Relaxed structures: AlAs/InP on In0.5Al0.5P(110)

Each layer is strained to the substrate's lattice, and an alloy is one quasirandom cell.

Bulk InP, strained in its (110) plane (InP), relaxed in r2SCAN+rVV10:
{"group": "Imm2", "cell": {"a": 4.012, "b": 4.282, "c": 5.674}, "sites": [["In", "2a", 0, 0, 0.0065], ["P", "2b", 0, 0.5, 0.2435]]}

A superlattice of the two layers (8 Al, 8 As, 8 In and 8 P atoms), relaxed in r2SCAN:
32
Lattice="4.0121 0 0 0 5.674 0 0 0 33.1405" pbc="T T T"
Al 0 0.064 0.984
As 2.006 4.352 1.052
As 0 1.496 2.985
Al 2.006 2.907 3.021
Al 0 0.075 4.992
As 2.006 4.333 5.015
As 0 1.495 6.996
Al 2.006 2.912 7.014
Al 0 0.075 8.998
As 2.006 4.332 9.016
As 0 1.496 10.997
Al 2.006 2.912 11.02
Al 0 0.07 12.991
As 2.006 4.333 13.027
As 0 1.515 14.959
Al 2.006 2.901 15.028
P 2.006 4.133 17.027
In 0 5.646 17.076
P 0 1.303 19.225
In 2.006 2.799 19.192
P 2.006 4.139 21.344
In 0 5.634 21.369
P 0 1.304 23.512
In 2.006 2.798 23.494
P 2.006 4.141 25.64
In 0 5.635 25.658
P 0 1.302 27.808
In 2.006 2.797 27.783
P 2.006 4.14 29.927
In 0 5.637 29.96
P 0 1.296 32.125
In 2.006 2.809 32.076
